Relaxed structures: Ti3N2

In Ti3N2, every Ti atom was replaced by Hf or W. Each began in the structure of Ti3N2, and the atoms and the lattice relaxed within its symmetry.

Ti3N2 (R-3m), relaxed in LDA (VASP):
{"group": "R-3m", "cell": {"a": 2.96, "c": 21.14}, "sites": [["N", "6c", 0, 0, 0.3915], ["Ti", "3a", 0, 0, 0], ["Ti", "6c", 0, 0, 0.2225]]}

Ti3N2 (R-3m), relaxed in MS-PBEl (VASP):
{"group": "R-3m", "cell": {"a": 3.008, "c": 21.562}, "sites": [["N", "6c", 0, 0, 0.391], ["Ti", "3a", 0, 0, 0], ["Ti", "6c", 0, 0, 0.2215]]}

Ti3N2 (R-3m), relaxed in r2SCAN+SOC (our DFT code):
{"group": "R-3m", "cell": {"a": 2.997, "c": 21.498}, "sites": [["N", "6c", 0, 0, 0.391], ["Ti", "3a", 0, 0, 0], ["Ti", "6c", 0, 0, 0.2221]]}

Ti3N2 (R-3m), relaxed in HSE06 (our DFT code):
{"group": "R-3m", "cell": {"a": 2.978, "c": 21.389}, "sites": [["N", "6c", 0, 0, 0.3909], ["Ti", "3a", 0, 0, 0], ["Ti", "6c", 0, 0, 0.2218]]}

Hf3N2 (R-3m), relaxed in MS-PBEl (VASP):
{"group": "R-3m", "cell": {"a": 3.203, "c": 23.226}, "sites": [["Hf", "3a", 0, 0, 0], ["Hf", "6c", 0, 0, 0.2207], ["N", "6c", 0, 0, 0.3884]]}

Hf3N2 (R-3m), relaxed in r2SCAN+SOC (our DFT code):
{"group": "R-3m", "cell": {"a": 3.207, "c": 23.289}, "sites": [["Hf", "3a", 0, 0, 0], ["Hf", "6c", 0, 0, 0.2204], ["N", "6c", 0, 0, 0.388]]}

Hf3N2 (R-3m), relaxed in HSE06 (our DFT code):
{"group": "R-3m", "cell": {"a": 3.209, "c": 23.33}, "sites": [["Hf", "3a", 0, 0, 0], ["Hf", "6c", 0, 0, 0.2205], ["N", "6c", 0, 0, 0.3877]]}

W3N2 (R-3m), unstable to distortion according to a learned potential, relaxed in r2SCAN (our DFT code):
{"group": "R-3m", "cell": {"a": 2.791, "c": 25.226}, "sites": [["N", "6c", 0, 0, 0.3937], ["W", "3a", 0, 0, 0], ["W", "6c", 0, 0, 0.216]]}

W3N2 (R-3m), unstable to distortion according to a learned potential, relaxed in PBEsol (our DFT code):
{"group": "R-3m", "cell": {"a": 2.786, "c": 24.976}, "sites": [["N", "6c", 0, 0, 0.3936], ["W", "3a", 0, 0, 0], ["W", "6c", 0, 0, 0.216]]}

W3N2 (R-3m), unstable to distortion according to a learned potential, relaxed in LDA (VASP):
{"group": "R-3m", "cell": {"a": 2.779, "c": 24.877}, "sites": [["N", "6c", 0, 0, 0.3935], ["W", "3a", 0, 0, 0], ["W", "6c", 0, 0, 0.216]]}

W3N2 (R-3m), unstable to distortion according to a learned potential, relaxed in MS-PBEl (VASP):
{"group": "R-3m", "cell": {"a": 2.79, "c": 25.242}, "sites": [["N", "6c", 0, 0, 0.3937], ["W", "3a", 0, 0, 0], ["W", "6c", 0, 0, 0.2156]]}

W3N2 (R-3m), unstable to distortion according to a learned potential, relaxed in r2SCAN+SOC (our DFT code):
{"group": "R-3m", "cell": {"a": 2.791, "c": 25.23}, "sites": [["N", "6c", 0, 0, 0.3937], ["W", "3a", 0, 0, 0], ["W", "6c", 0, 0, 0.2159]]}

W3N2 (R-3m), unstable to distortion according to a learned potential, relaxed in HSE06 (our DFT code):
{"group": "R-3m", "cell": {"a": 2.777, "c": 25.143}, "sites": [["N", "6c", 0, 0, 0.3934], ["W", "3a", 0, 0, 0], ["W", "6c", 0, 0, 0.2163]]}

Hf3N2 (R-3m), held on the lattice of Ti3N2, relaxed in r2SCAN (our DFT code):
{"group": "R-3m", "cell": {"a": 2.997, "c": 21.497}, "sites": [["Hf", "3a", 0, 0, 0], ["Hf", "6c", 0, 0, 0.2183], ["N", "6c", 0, 0, 0.3899]]}

Hf3N2 (R-3m), held on the lattice of Ti3N2, relaxed in PBEsol (our DFT code):
{"group": "R-3m", "cell": {"a": 2.981, "c": 21.304}, "sites": [["Hf", "3a", 0, 0, 0], ["Hf", "6c", 0, 0, 0.2185], ["N", "6c", 0, 0, 0.3907]]}

Hf3N2 (R-3m), held on the lattice of Ti3N2, relaxed in LDA (VASP):
{"group": "R-3m", "cell": {"a": 2.96, "c": 21.139}, "sites": [["Hf", "3a", 0, 0, 0], ["Hf", "6c", 0, 0, 0.2184], ["N", "6c", 0, 0, 0.3909]]}

Hf3N2 (R-3m), held on the lattice of Ti3N2, relaxed in MS-PBEl (VASP):
{"group": "R-3m", "cell": {"a": 3.008, "c": 21.562}, "sites": [["Hf", "3a", 0, 0, 0], ["Hf", "6c", 0, 0, 0.2186], ["N", "6c", 0, 0, 0.3901]]}

Hf3N2 (R-3m), held on the lattice of Ti3N2, relaxed in r2SCAN+SOC (our DFT code):
{"group": "R-3m", "cell": {"a": 2.997, "c": 21.497}, "sites": [["Hf", "3a", 0, 0, 0], ["Hf", "6c", 0, 0, 0.2184], ["N", "6c", 0, 0, 0.3899]]}

Hf3N2 (R-3m), held on the lattice of Ti3N2, relaxed in HSE06 (our DFT code):
{"group": "R-3m", "cell": {"a": 2.978, "c": 21.389}, "sites": [["Hf", "3a", 0, 0, 0], ["Hf", "6c", 0, 0, 0.2184], ["N", "6c", 0, 0, 0.3898]]}
